Relaxed surfaces of Ti31S32 (Cm)

Miller indices refer to the conventional cell with roughly a = 8.6 Å, b = 3.3 Å, c = 67.7 Å, beta = 94.1°. A slab's termination, or an adsorbate's site, needn't be the most stable one. Unless it was free, the lattice is the bulk crystal's, which may come from another functional.

A (20-3) slab (96 S and 93 Ti atoms), relaxed in r2SCAN with the first 63 atoms held:
189
Lattice="3.264 0 0 -1.632 67.9689 0 0 0 26.1525" pbc="T T F"
Ti 0 56.574 11.628
Ti 1.632 60.856 11.606
Ti 1.632 43.735 11.735
Ti 0 48.014 11.699
Ti 1.632 52.294 11.663
Ti 0 30.898 11.842
Ti 1.632 35.177 11.806
Ti 0 39.456 11.77
Ti 1.632 18.06 11.947
Ti 0 22.339 11.912
Ti 1.632 26.618 11.877
Ti 1.632 9.501 12.018
Ti 0 13.78 11.982
S 0 50.468 12.032
S 1.632 54.747 11.997
S 0 59.026 11.971
S 1.632 63.184 11.98
Ti 1.632 0.936 12.08
Ti 0 5.22 12.052
S 1.632 37.63 12.14
S 0 41.909 12.104
S 1.632 46.189 12.068
S 0 24.793 12.246
S 1.632 29.072 12.211
S 0 33.351 12.175
S 0 16.234 12.316
S 1.632 20.514 12.281
S 1.632 3.396 12.413
S 0 7.675 12.385
S 1.632 11.955 12.351
S 1.632 67.129 12.405
Ti 1.632 58.465 13.738
Ti 0 62.886 13.705
Ti 0 45.621 13.845
Ti 1.632 49.9 13.808
Ti 0 54.18 13.772
Ti 0 37.063 13.916
Ti 1.632 41.342 13.88
Ti 1.632 24.225 14.023
Ti 0 28.504 13.987
Ti 1.632 32.784 13.952
Ti 0 11.387 14.128
Ti 1.632 15.667 14.093
Ti 0 19.946 14.058
S 1.632 52.354 14.142
S 0 56.633 14.11
S 1.632 60.913 14.096
Ti 0 2.826 14.194
Ti 1.632 7.107 14.162
S 0 39.516 14.249
S 1.632 43.796 14.214
S 0 48.075 14.178
Ti 0 66.45 14.223
S 0 30.958 14.321
S 1.632 35.237 14.285
S 1.632 18.12 14.426
S 0 22.4 14.391
S 1.632 26.679 14.356
S 1.632 1.003 14.547
S 0 5.282 14.53
S 1.632 9.562 14.496
S 0 13.841 14.461
S 1.632 64.699 14.523
S 0 63.567 7.401
S 1.632 59.467 7.534
Ti 0 61.303 7.547
S 0 46.704 7.629
Ti 1.632 48.542 7.623
S 1.632 50.971 7.594
Ti 0 52.805 7.586
S 0 55.227 7.559
Ti 1.632 57.049 7.551
S 1.632 33.878 7.736
Ti 0 35.72 7.732
S 0 38.155 7.701
Ti 1.632 39.997 7.696
S 1.632 42.431 7.665
Ti 0 44.271 7.66
S 0 21.046 7.843
Ti 1.632 22.888 7.839
S 1.632 25.323 7.807
Ti 0 27.165 7.803
S 0 29.6 7.772
Ti 1.632 31.443 7.768
Ti 0 10.069 7.944
S 0 12.499 7.914
Ti 1.632 14.338 7.91
S 1.632 16.771 7.878
Ti 0 18.612 7.874
Ti 0 1.556 8.048
S 0 3.982 7.984
Ti 1.632 5.804 7.98
S 1.632 8.232 7.95
S 0 67.812 8.005
Ti 1.632 63.41 9.278
Ti 0 58.956 9.435
Ti 1.632 46.134 9.536
Ti 0 50.408 9.501
Ti 1.632 54.679 9.468
Ti 0 33.303 9.642
Ti 1.632 37.581 9.607
Ti 0 41.858 9.571
Ti 1.632 20.468 9.748
Ti 0 24.746 9.713
Ti 1.632 29.024 9.678
Ti 1.632 11.914 9.818
Ti 0 16.19 9.784
Ti 1.632 3.37 9.899
Ti 0 7.64 9.854
S 0 52.851 9.92
S 1.632 57.123 9.884
S 0 61.422 9.864
Ti 1.632 67.017 9.882
S 1.632 40.025 10.028
S 0 44.302 9.992
S 1.632 48.578 9.956
S 0 65.224 9.996
S 0 27.19 10.135
S 1.632 31.469 10.099
S 0 35.747 10.064
S 1.632 14.356 10.241
S 0 18.634 10.206
S 1.632 22.912 10.17
S 1.632 5.811 10.312
S 0 10.08 10.277
S 0 1.542 10.358
Ti 1.632 56.091 15.93
Ti 0 60.379 15.925
Ti 0 43.24 16.03
Ti 1.632 47.521 15.995
Ti 0 51.803 15.96
Ti 1.632 30.401 16.137
Ti 0 34.68 16.101
Ti 1.632 38.96 16.066
Ti 0 17.562 16.242
Ti 1.632 21.842 16.207
Ti 0 26.122 16.172
S 0 54.238 16.238
S 1.632 58.534 16.21
Ti 1.632 4.717 16.347
Ti 0 9 16.313
Ti 1.632 13.282 16.277
S 1.632 41.392 16.343
S 0 45.672 16.307
S 1.632 49.954 16.271
S 0 62.723 16.275
Ti 0 0.419 16.382
S 0 28.553 16.45
S 1.632 32.833 16.414
S 0 37.112 16.379
S 0 19.994 16.52
S 1.632 24.274 16.485
S 1.632 7.151 16.625
S 0 11.433 16.59
S 1.632 15.714 16.555
S 0 2.863 16.664
S 0 66.559 16.651
Ti 0 49.312 17.941
Ti 1.632 53.598 17.909
Ti 0 57.89 17.879
Ti 1.632 36.47 18.047
Ti 0 40.75 18.012
Ti 1.632 45.03 17.976
Ti 1.632 62.285 17.955
Ti 1.632 27.911 18.119
Ti 0 32.19 18.083
Ti 0 15.071 18.224
Ti 1.632 19.351 18.189
Ti 0 23.631 18.154
Ti 1.632 2.209 18.335
Ti 0 6.503 18.294
Ti 1.632 10.789 18.259
S 1.632 56.173 18.431
S 0 60.462 18.429
Ti 1.632 65.935 18.354
S 0 43.319 18.532
S 1.632 47.6 18.496
S 0 51.885 18.46
S 1.632 30.479 18.639
S 0 34.759 18.603
S 1.632 39.038 18.567
S 0 17.64 18.744
S 1.632 21.92 18.709
S 0 26.199 18.674
S 1.632 4.792 18.848
S 0 9.077 18.814
S 1.632 13.359 18.779
S 0 0.478 18.873
S 0 64.227 19.03

A (31-1) slab (160 S and 155 Ti atoms), relaxed in r2SCAN with the first 116 atoms held:
315
Lattice="6.5067 0 0 0.8781 67.5078 0 0 0 25.3317" pbc="T T F"
Ti 3.988 3.552 10.668
Ti 1.211 35.544 10.672
S 3.862 16.081 10.797
Ti 3.835 18.557 10.82
S 1.074 47.926 10.786
Ti 1.047 50.402 10.809
S 3.699 30.939 10.936
S 0.905 62.787 10.917
Ti 0.879 65.268 10.942
Ti 3.672 33.415 10.959
S 6.323 13.952 11.084
Ti 6.296 16.428 11.107
S 3.536 45.797 11.074
Ti 3.508 48.273 11.097
S 6.16 28.81 11.223
Ti 6.133 31.286 11.247
S 3.37 60.656 11.209
Ti 3.342 63.135 11.231
S 2.277 11.823 11.372
Ti 2.25 14.299 11.395
S 5.997 43.668 11.361
Ti 5.97 46.144 11.384
S 2.114 26.681 11.51
Ti 2.087 29.156 11.534
S 5.832 58.527 11.498
Ti 5.805 61.004 11.521
S 1.951 41.538 11.649
S 4.74 9.693 11.661
Ti 4.711 12.169 11.682
Ti 1.924 44.014 11.672
S 4.575 24.551 11.798
Ti 4.548 27.027 11.821
S 1.787 56.397 11.785
Ti 1.76 58.874 11.809
S 4.412 39.409 11.936
S 0.699 7.563 11.953
Ti 0.666 10.039 11.97
Ti 4.385 41.885 11.959
S 0.53 22.422 12.085
Ti 0.503 24.898 12.108
S 4.248 54.268 12.073
Ti 4.221 56.744 12.096
S 3.154 1.622 12.151
S 6.873 37.28 12.223
Ti 6.846 39.756 12.247
S 3.17 5.431 12.252
Ti 3.126 7.905 12.256
S 2.991 20.293 12.372
Ti 2.964 22.769 12.395
S 6.709 52.138 12.361
Ti 6.682 54.614 12.384
S 2.828 35.15 12.511
Ti 2.801 37.626 12.534
S 6.508 66.961 12.455
S 5.659 3.419 12.575
Ti 5.596 5.776 12.554
S 2.664 50.009 12.648
S 5.451 18.164 12.659
Ti 5.425 20.639 12.683
Ti 2.637 52.485 12.671
Ti 1.532 3.505 12.818
S 5.289 33.021 12.798
Ti 5.262 35.497 12.821
S 2.487 64.87 12.77
Ti 2.472 67.412 12.809
S 1.406 16.035 12.946
S 5.125 47.879 12.935
Ti 1.379 18.51 12.97
Ti 5.098 50.355 12.959
S 1.243 30.892 13.085
Ti 1.216 33.368 13.109
S 4.955 62.74 13.066
Ti 4.929 65.221 13.091
S 3.867 13.905 13.234
S 1.08 45.75 13.223
Ti 1.052 48.226 13.246
Ti 3.84 16.381 13.257
S 3.704 28.763 13.372
Ti 3.677 31.239 13.396
S 0.914 60.609 13.359
Ti 0.886 63.088 13.381
S 6.328 11.776 13.521
Ti 6.3 14.252 13.544
S 3.541 43.621 13.51
Ti 3.514 46.097 13.534
S 3.376 58.48 13.647
S 6.165 26.634 13.66
Ti 6.138 29.109 13.683
Ti 3.349 60.957 13.67
S 2.284 9.646 13.811
Ti 2.255 12.122 13.831
S 6.002 41.491 13.798
Ti 5.975 43.967 13.821
S 2.119 24.504 13.947
S 5.838 56.35 13.935
Ti 2.092 26.98 13.97
Ti 5.81 58.827 13.958
S 4.749 7.516 14.103
Ti 4.717 9.992 14.119
S 1.956 39.362 14.085
Ti 1.929 41.838 14.109
S 4.58 22.375 14.234
S 1.792 54.221 14.222
Ti 1.765 56.697 14.246
S 0.698 1.575 14.3
Ti 4.553 24.851 14.258
S 0.714 5.384 14.401
Ti 0.67 7.858 14.405
S 4.417 37.233 14.373
Ti 4.39 39.709 14.396
S 0.534 20.246 14.521
Ti 0.508 22.722 14.545
S 4.253 52.091 14.51
Ti 4.226 54.567 14.533
S 4.052 66.914 14.604
S 6.878 35.103 14.66
S 0.565 1.588 7.201
S 3.091 9.685 7.245
S 6.784 41.509 7.231
S 2.902 24.53 7.381
S 6.617 56.381 7.37
S 5.617 7.605 7.583
S 2.793 39.417 7.58
S 5.419 22.441 7.727
S 2.629 54.287 7.715
Ti 2.653 11.943 7.819
Ti 6.374 43.77 7.815
S 1.644 5.579 7.85
Ti 5.483 9.964 7.889
S 5.284 37.37 7.865
Ti 2.677 41.775 7.877
Ti 6.213 58.645 7.949
S 1.401 20.39 8.014
Ti 5.3 24.799 8.025
Ti 2.495 26.791 7.961
S 5.119 52.235 8.002
Ti 2.508 56.645 8.013
S 4.148 3.557 8.05
Ti 1.461 7.963 8.081
Ti 5.126 39.799 8.087
Ti 1.25 22.814 8.235
S 1.242 35.218 8.172
Ti 4.968 54.66 8.223
S 4.779 67.018 8.155
S 3.868 18.259 8.314
S 1.079 50.102 8.303
Ti 3.965 5.85 8.376
Ti 1.147 37.61 8.392
S 0.891 65.025 8.427
Ti 3.765 20.648 8.538
S 3.715 33.144 8.452
Ti 0.976 52.492 8.527
Ti 6.403 3.22 8.639
S 6.339 16.169 8.597
S 3.551 48.012 8.587
Ti 7.068 67.472 8.616
S 6.178 31.016 8.738
Ti 3.591 35.556 8.664
S 3.376 62.878 8.715
S 2.283 14.105 8.785
Ti 6.228 18.573 8.811
S 6 45.942 8.77
Ti 3.439 50.418 8.8
S 2.125 28.964 8.923
S 5.841 60.82 8.912
Ti 3.289 65.286 8.95
Ti 6.083 33.411 8.962
S 4.744 11.925 9.13
Ti 2.192 16.489 9.093
S 1.956 43.76 9.116
Ti 5.912 48.328 9.083
Ti 2.027 31.359 9.227
Ti 5.724 63.226 9.211
Ti 4.662 14.355 9.338
S 4.58 26.776 9.267
Ti 1.869 46.197 9.33
S 1.791 58.624 9.252
S 0.676 9.723 9.543
Ti 4.502 29.208 9.48
S 4.379 41.566 9.535
Ti 1.715 61.053 9.464
Ti 0.666 12.149 9.576
Ti 4.383 43.991 9.565
S 0.497 24.583 9.682
Ti 0.501 27.008 9.713
S 4.214 56.429 9.67
Ti 4.217 58.856 9.701
S 3.14 7.599 9.826
Ti 3.122 10.07 9.788
S 6.836 39.412 9.8
Ti 6.831 41.897 9.779
Ti 2.949 24.916 9.928
S 6.671 54.281 9.939
Ti 6.666 56.764 9.915
S 2.953 22.435 9.951
S 5.561 1.643 10.139
S 5.62 5.444 10.125
Ti 5.584 7.938 10.081
S 2.808 37.308 10.107
Ti 2.778 39.789 10.072
Ti 5.403 22.806 10.22
S 2.642 52.17 10.241
Ti 2.614 54.652 10.208
Ti 1.566 5.816 10.347
S 5.43 20.324 10.253
S 2.375 67.059 10.307
S 1.611 3.433 10.371
S 5.267 35.183 10.386
Ti 5.249 37.66 10.36
S 1.379 18.209 10.541
Ti 1.366 20.682 10.507
S 5.098 50.053 10.529
Ti 5.085 52.527 10.495
Ti 4.834 67.434 10.616
S 1.221 33.066 10.688
S 4.914 64.929 10.67
S 3.269 3.347 14.666
Ti 3.163 5.747 14.758
S 2.993 18.115 14.775
Ti 6.851 37.599 14.754
S 6.712 49.96 14.764
Ti 5.627 3.486 14.946
Ti 2.967 20.614 14.895
S 2.832 32.973 14.915
Ti 6.686 52.459 14.884
S 6.544 64.816 14.896
S 5.459 15.996 15.038
Ti 2.809 35.463 15.031
S 2.671 47.84 15.028
Ti 6.571 67.305 15.024
Ti 5.425 18.479 15.178
S 5.296 30.854 15.178
Ti 2.637 50.324 15.167
S 2.497 62.688 15.154
S 1.435 13.877 15.324
Ti 5.264 33.34 15.319
S 5.152 45.72 15.314
Ti 2.482 65.165 15.284
Ti 5.113 48.193 15.44
Ti 1.394 16.35 15.451
S 1.271 28.733 15.464
S 4.986 60.577 15.455
Ti 1.23 31.205 15.592
Ti 4.923 63.043 15.586
S 3.881 11.728 15.679
Ti 3.857 14.244 15.706
S 1.083 43.568 15.674
Ti 1.068 46.087 15.696
S 3.707 26.581 15.822
Ti 3.694 29.1 15.845
S 0.917 58.422 15.805
Ti 0.902 60.942 15.831
S 6.284 9.573 16.009
Ti 6.357 12.108 16.014
S 3.475 41.415 15.996
Ti 3.564 43.95 16.005
S 6.098 24.427 16.146
S 3.311 56.269 16.134
Ti 3.4 58.795 16.139
Ti 2.214 10.06 16.211
Ti 6.189 26.962 16.154
Ti 5.915 41.894 16.203
Ti 5.752 56.754 16.342
S 2.328 7.559 16.438
Ti 4.762 7.785 16.401
Ti 2.03 24.911 16.352
S 5.989 39.382 16.416
Ti 1.927 39.631 16.399
S 5.826 54.238 16.548
Ti 1.776 54.472 16.539
S 2.109 22.395 16.56
Ti 4.567 22.626 16.551
S 4.91 5.348 16.712
Ti 0.871 5.657 16.721
S 1.967 37.208 16.714
Ti 4.417 37.529 16.685
Ti 0.497 20.573 16.826
Ti 4.217 52.417 16.815
S 4.723 1.572 16.926
Ti 3.363 3.559 16.925
S 4.574 20.209 16.869
S 1.786 52.054 16.857
S 1.625 66.846 16.899
Ti 4.218 67.142 16.914
S 4.412 35.085 17.014
Ti 6.845 35.416 16.964
Ti 2.998 18.383 17.094
S 4.265 49.957 17.141
Ti 6.717 50.226 17.084
S 0.546 18.113 17.152
Ti 2.837 33.246 17.233
Ti 6.431 65.192 17.198
Ti 5.403 16.328 17.331
S 6.891 32.966 17.292
Ti 2.614 48.173 17.321
S 4.028 64.732 17.294
S 2.971 15.921 17.407
S 6.688 47.764 17.397
S 2.809 30.78 17.548
Ti 5.243 31.18 17.472
S 6.522 62.65 17.533
Ti 2.461 62.937 17.455
Ti 1.395 14.041 17.629
Ti 5.113 45.884 17.619
S 5.534 13.953 17.665
S 2.745 45.797 17.655
S 5.37 28.806 17.802
Ti 1.231 28.9 17.768
S 2.569 60.591 17.78
Ti 4.943 60.749 17.762
S 1.485 11.683 17.865
S 5.195 43.522 17.856
S 1.313 26.537 18.006
S 5.039 58.381 17.993
S 1.482 3.971 18.159

A (31-2) slab (160 S and 155 Ti atoms), relaxed in r2SCAN with the first 116 atoms held:
315
Lattice="6.5067 0 0 -1.578 67.495 0 0 0 25.4278" pbc="T T F"
Ti 3.126 8.02 10.898
Ti 5.425 20.762 10.919
Ti 1.216 33.497 10.94
S 3.154 1.737 10.993
S 3.17 5.548 10.973
S 5.451 18.287 10.975
S 1.243 31.022 10.995
S 3.541 43.758 11.015
Ti 3.514 46.233 10.959
S -0.669 56.494 11.034
Ti -0.696 58.97 10.978
Ti 5.596 5.902 11.264
S 1.406 16.168 11.329
Ti 1.379 18.643 11.274
S 3.704 28.903 11.35
Ti 3.677 31.378 11.295
Ti -0.532 44.114 11.314
Ti 1.765 56.851 11.333
S 5.659 3.547 11.36
S -0.505 41.639 11.37
S 1.792 54.375 11.389
S 4.052 67.074 11.366
Ti 1.532 3.64 11.6
Ti 3.84 16.524 11.629
Ti -0.369 29.259 11.649
Ti 1.594 0.041 11.705
S 3.867 14.048 11.684
S -0.342 26.784 11.705
S 1.956 39.52 11.725
Ti 1.929 41.995 11.669
S 4.253 52.256 11.744
Ti 4.226 54.731 11.688
S 0.031 64.994 11.748
S -0.179 11.929 12.04
Ti -0.206 14.405 11.983
Ti 2.092 27.14 12.004
Ti 4.39 39.876 12.024
Ti 0.181 52.612 12.043
S 2.119 24.665 12.06
S 4.417 37.401 12.08
S 0.208 50.137 12.099
S 2.499 62.874 12.112
Ti 2.473 65.356 12.057
Ti 2.255 12.285 12.338
S 2.284 9.81 12.397
S 4.58 22.546 12.415
Ti 4.553 25.021 12.359
S 0.372 35.281 12.435
Ti 0.345 37.757 12.379
Ti 2.642 50.493 12.398
Ti 4.937 63.232 12.415
S 2.669 48.017 12.454
S 4.965 60.754 12.472
Ti 4.717 10.165 12.694
Ti 0.508 22.902 12.714
Ti 2.806 35.638 12.734
S 4.749 7.69 12.756
S 0.534 20.427 12.769
S 2.833 33.162 12.79
S 5.13 45.898 12.809
Ti 5.103 48.374 12.754
S 0.92 58.635 12.828
Ti 0.893 61.112 12.772
Ti 0.67 8.041 13.048
S 0.698 1.759 13.143
S 0.714 5.569 13.123
S 2.995 18.308 13.124
Ti 2.969 20.783 13.069
S 5.294 31.043 13.145
Ti 5.267 33.519 13.089
Ti 1.058 46.255 13.109
Ti 3.354 58.992 13.128
S 1.085 43.779 13.165
S 3.382 56.516 13.183
Ti 3.14 5.923 13.413
Ti 5.429 18.664 13.424
Ti 1.221 31.4 13.444
S 3.203 3.568 13.509
S 5.456 16.189 13.479
S 1.248 28.924 13.5
S 3.546 41.66 13.52
Ti 3.519 44.136 13.464
S -0.664 54.396 13.539
Ti -0.691 56.872 13.483
S 1.596 67.096 13.516
Ti 5.583 3.662 13.749
S 1.411 14.07 13.834
Ti 1.384 16.545 13.778
Ti 3.682 29.281 13.799
Ti -0.527 42.016 13.819
Ti 1.77 54.753 13.838
Ti 5.644 0.063 13.855
S 3.709 26.805 13.855
S -0.5 39.541 13.875
S 1.797 52.277 13.894
S 4.081 65.015 13.898
Ti 3.844 14.426 14.133
S 3.872 11.951 14.19
S -0.337 24.687 14.21
Ti -0.364 27.162 14.154
S 1.961 37.422 14.23
Ti 1.934 39.897 14.174
S 4.258 50.158 14.249
Ti 4.231 52.634 14.193
Ti 0.017 65.377 14.207
S 0.043 62.896 14.262
S -0.172 9.831 14.546
Ti -0.201 12.307 14.488
Ti 2.097 25.043 14.509
Ti 4.395 37.778 14.529
Ti 0.186 50.514 14.548
S 2.124 22.568 14.564
S 4.422 35.303 14.585
S 0.213 48.039 14.604
S 2.509 60.776 14.621
Ti 2.481 63.254 14.565
S 2.057 13.912 7.29
S 4.492 26.619 7.293
S 0.288 39.359 7.308
S 2.584 52.096 7.327
S 4.775 64.875 7.318
S 4.724 11.756 7.694
S 0.503 24.545 7.703
S 2.802 37.286 7.723
S 5.099 50.021 7.742
Ti 4.084 28.898 7.801
Ti -0.126 41.634 7.821
Ti 2.171 54.373 7.841
S 0.835 62.761 7.753
Ti 4.449 67.182 7.795
Ti 0.382 26.912 7.926
Ti 2.686 39.652 7.945
S 0.702 9.756 8.037
Ti 4.31 14.065 8.003
Ti 4.982 52.387 7.964
Ti 0.654 65.122 8.01
S 4.867 1.704 8.106
S 2.992 22.501 8.058
S 5.289 35.255 8.074
S 1.079 47.992 8.093
S 3.35 60.735 8.109
Ti 0.589 12.187 8.176
Ti 2.843 24.93 8.2
Ti 5.137 37.683 8.219
Ti 0.927 50.42 8.237
Ti 3.169 63.163 8.259
S 3.178 7.656 8.405
S 5.462 20.386 8.422
S 1.249 33.129 8.444
S 3.547 45.866 8.464
S -0.674 58.606 8.482
Ti 3.037 10.065 8.566
Ti 5.354 22.782 8.57
Ti 1.155 35.52 8.589
Ti 3.452 48.257 8.609
Ti -0.784 60.998 8.63
S 3.711 31.099 8.69
S -0.498 43.835 8.71
S 1.795 56.574 8.727
S 5.673 5.544 8.77
S 1.431 18.299 8.768
S 1.761 3.613 8.912
Ti 5.549 7.941 8.886
Ti 1.318 20.707 8.913
Ti 3.604 33.5 8.922
Ti -0.605 46.236 8.941
Ti 1.682 58.974 8.962
S 3.939 16.246 9.076
S -0.337 28.925 9.103
S 1.959 41.662 9.124
S 4.257 54.399 9.142
S -0.068 67.175 9.095
Ti 1.502 5.908 9.224
Ti -0.421 31.358 9.249
Ti 3.781 18.652 9.254
Ti 1.877 44.096 9.269
Ti 4.169 56.833 9.289
S -0.229 14.056 9.527
Ti 2.088 29.171 9.544
Ti 3.979 0.001 9.576
Ti 4.019 3.41 9.563
Ti -0.206 16.514 9.57
S 2.086 26.746 9.589
S 4.386 39.488 9.612
Ti 4.385 41.91 9.564
S 0.175 52.224 9.631
Ti 0.176 54.645 9.583
S 2.414 64.997 9.616
Ti 2.229 14.343 9.781
Ti 4.537 27.088 9.825
Ti 0.331 39.825 9.845
S 2.23 11.882 9.93
S 4.544 24.609 9.928
S 0.334 37.347 9.947
Ti 2.627 52.562 9.864
Ti 4.887 65.311 9.867
S 2.631 50.083 9.966
S 4.892 62.831 9.976
Ti 4.68 12.242 10.166
Ti 0.486 24.989 10.184
Ti 2.785 37.732 10.203
Ti 5.081 50.468 10.222
Ti 0.849 63.216 10.235
S 4.727 9.758 10.274
S 0.514 22.508 10.294
S 2.806 35.257 10.322
S 5.103 47.993 10.341
S 0.88 60.735 10.357
Ti 0.657 10.136 10.523
Ti 2.957 22.875 10.539
S 0.685 7.673 10.639
Ti 5.255 35.61 10.56
Ti 1.045 48.346 10.58
Ti 3.331 61.084 10.6
S 2.972 20.406 10.654
S 5.268 33.127 10.66
S 1.059 45.863 10.68
S 3.352 58.602 10.698
S 2.329 7.718 14.861
Ti 2.261 10.206 14.916
S 4.599 20.467 14.888
Ti 4.558 22.955 14.93
S 0.378 33.191 14.883
Ti 0.345 35.686 14.95
S 2.675 45.926 14.903
S 4.973 58.66 14.92
Ti 2.643 48.421 14.969
Ti 4.943 61.154 14.989
S 4.821 5.548 15.246
S 0.547 18.334 15.223
S 2.86 31.08 15.237
Ti 4.756 8.07 15.266
Ti 0.514 20.833 15.258
Ti 2.818 33.552 15.286
S 5.157 43.814 15.257
Ti 5.115 46.286 15.305
S 0.948 56.549 15.277
Ti 0.904 59.02 15.326
S 4.755 1.803 15.437
S 0.815 3.588 15.613
Ti 0.734 5.981 15.6
S 3.008 16.201 15.605
Ti 2.989 18.713 15.618
Ti 5.283 31.46 15.605
Ti 1.074 44.194 15.625
Ti 3.372 56.928 15.643
S 5.297 28.942 15.662
S 1.087 41.675 15.683
S 3.385 54.409 15.701
S -0.855 67.105 15.691
Ti 3.184 3.699 15.887
S 5.408 14.073 16.037
Ti 5.476 16.576 15.964
Ti 1.27 29.334 15.982
Ti 3.568 42.067 16.003
Ti -0.64 54.799 16.021
S 1.536 64.985 16.045
S 1.183 26.804 16.051
S 3.477 39.532 16.074
S -0.732 52.267 16.093
Ti 3.285 0.095 16.174
Ti 1.37 14.483 16.236
Ti 3.623 27.288 16.246
Ti -0.586 40.017 16.267
Ti 1.712 52.752 16.286
Ti 3.971 65.512 16.319
S 1.386 12.026 16.498
Ti 3.798 12.376 16.503
S 3.697 24.791 16.541
Ti -0.372 25.046 16.511
Ti 1.924 37.765 16.531
S -0.521 37.511 16.56
S 1.776 50.245 16.579
Ti 4.221 50.5 16.55
S 4.082 62.983 16.598
Ti 0.05 63.203 16.565
Ti -0.127 10.184 16.838
S 3.928 9.926 16.885
S -0.311 22.635 16.892
Ti 2.138 22.943 16.861
S 1.974 35.351 16.931
Ti 4.426 35.657 16.889
Ti 0.217 48.391 16.908
Ti 2.506 61.131 16.924
S 4.271 48.086 16.95
S 0.058 60.801 16.98
Ti 2.328 8.125 17.146
S -0.092 7.772 17.237
S 2.143 20.516 17.241
Ti 4.555 20.886 17.185
Ti 0.318 33.588 17.168
Ti 2.615 46.323 17.187
Ti 4.917 59.039 17.206
S 4.395 33.189 17.256
S 0.186 45.923 17.275
S 2.485 58.658 17.299
Ti 0.698 18.591 17.544
Ti 2.816 31.319 17.535
S 2.499 5.674 17.558
Ti 4.978 5.879 17.576
S 4.718 18.462 17.603
S 0.449 31.227 17.571
S 2.747 43.961 17.59
Ti 5.114 44.053 17.555
S 5.043 56.683 17.609
Ti 0.904 56.785 17.576
S 2.551 2.062 17.723
Ti 2.907 16.936 17.825
S 2.902 28.966 17.847
Ti 1.04 3.815 17.861
S 0.64 16.168 17.888
S 5.2 41.699 17.865
S 0.993 54.431 17.885
S 3.123 66.921 17.913
S 5.718 4.394 19.139
